Relaxed structures: In0.6875Ga0.3125As/In0.125Al0.875As0.4375Sb0.5625 on In0.75Al0.25As(001)

Each layer is strained to the substrate's lattice, and an alloy is one quasirandom cell.

Bulk In0.125Al0.875As0.4375Sb0.5625, strained in its (001) plane (14 Al, 7 As, 2 In and 9 Sb atoms), relaxed in r2SCAN+rVV10:
32
Lattice="8.4584 0 0 0 8.4584 0 0 0 11.9848" pbc="T T T"
Al 4.238 4.091 0.61
Al 8.432 4.218 0.722
Al 4.146 0.131 0.755
In 0.081 0.021 0.88
Sb 2.142 4.109 2.22
As 2.254 0.146 2.317
Sb 6.298 4.189 2.304
Sb 6.221 0.029 2.377
In 2.237 6.428 3.762
Al 2.145 2.03 3.882
Al 6.207 6.34 3.868
Al 6.334 2.103 3.967
As 0.026 2.046 5.273
As 4.218 2.079 5.299
Sb 8.398 6.375 5.347
As 4.296 6.384 5.39
Al 4.232 4.213 6.583
Al 0.008 4.08 6.68
Al 4.242 0.027 6.758
Al 8.454 0.117 6.852
As 2.152 0.046 8.167
As 6.31 0.055 8.182
Sb 2.162 4.199 8.18
Sb 6.304 4.189 8.201
Al 2.137 6.458 9.573
Al 6.319 6.473 9.598
Al 2.238 2.016 9.685
Al 6.209 1.998 9.706
Sb 8.455 2.139 11.102
Sb 0.012 6.329 11.126
As 4.218 2.049 11.179
Sb 4.212 6.395 11.213

A superlattice of the two layers (20 Al, 35 As, 6 Ga, 22 In and 13 Sb atoms), relaxed in r2SCAN:
96
Lattice="8.4584 0 0 0 8.4584 0 0 0 35.7366" pbc="T T T"
Ga 4.251 0.036 0.674
In 0.03 4.122 0.683
In 4.223 4.194 0.664
In 0.003 0.089 0.766
As 2.257 0.022 2.155
As 6.221 0.05 2.167
As 2.132 4.203 2.215
As 6.348 4.176 2.177
In 6.313 6.332 3.649
In 2.164 6.346 3.707
In 2.184 2.109 3.764
In 6.288 2.124 3.781
As 0.01 2.106 5.233
As 8.443 6.352 5.162
As 4.265 6.238 5.286
As 4.23 2.22 5.396
In 8.439 4.256 6.745
In 8.433 8.432 6.736
Ga 4.25 4.267 6.778
In 4.253 8.424 6.752
As 2.216 4.334 8.176
As 2.109 8.358 8.229
As 6.243 4.234 8.258
As 6.347 8.457 8.312
In 2.144 2.121 9.621
Ga 6.307 2.112 9.627
Ga 2.147 6.344 9.613
Ga 6.314 6.348 9.618
As -0.001 6.319 10.892
As 8.353 2.138 10.99
As 4.232 6.436 11.003
As 4.327 2.019 11.094
In 4.259 4.254 12.482
In 8.418 4.263 12.511
Ga 4.249 8.432 12.487
In 8.44 8.426 12.459
As 2.206 8.447 13.898
As 6.25 8.414 13.938
As 2.125 4.238 13.971
As 6.321 4.268 14.066
In 2.135 2.105 15.467
In 6.31 2.076 15.484
In 2.154 6.351 15.501
In 6.29 6.381 15.599
As 8.454 2.175 16.989
As 0.025 6.289 17.043
As 4.217 2.098 17.07
As 4.184 6.372 17.182
Al 4.228 4.193 18.406
Al 8.439 4.216 18.377
In 0.072 0.021 18.508
Al 4.139 0.057 18.467
Sb 2.103 4.116 19.938
Sb 6.235 0.016 20.048
As 2.226 0.13 19.986
Sb 6.335 4.206 20.007
In 2.203 6.435 21.457
Al 2.136 2.016 21.551
Al 6.335 2.099 21.627
Al 6.229 6.348 21.561
As 0.021 2.038 22.938
As 4.217 2.071 22.953
As 4.291 6.387 23.047
Sb 8.392 6.38 23.056
Al 4.231 4.21 24.23
Al 0.006 4.069 24.342
Al 4.241 0.027 24.415
Al 8.45 0.126 24.525
As 2.151 0.05 25.818
As 6.307 0.057 25.834
Sb 2.163 4.196 25.826
Sb 6.3 4.187 25.846
Al 2.134 6.457 27.21
Al 6.32 6.472 27.235
Al 2.235 2.017 27.326
Al 6.211 2 27.346
Sb 8.454 2.143 28.744
As 4.219 2.046 28.8
Sb 0.011 6.324 28.761
Sb 4.213 6.396 28.835
Al 4.239 4.088 30.194
Al 8.43 4.22 30.349
Al 4.151 0.132 30.352
In 0.081 0.017 30.494
Sb 2.164 4.104 31.811
As 2.265 0.146 31.908
Sb 6.272 4.188 31.9
Sb 6.214 0.031 31.979
In 2.286 6.424 33.34
Al 2.164 2.028 33.469
Al 6.173 6.337 33.459
Al 6.326 2.107 33.562
As 0.039 2.075 34.783
Sb 8.405 6.36 34.827
As 4.219 2.019 34.901
As 4.299 6.438 35.015
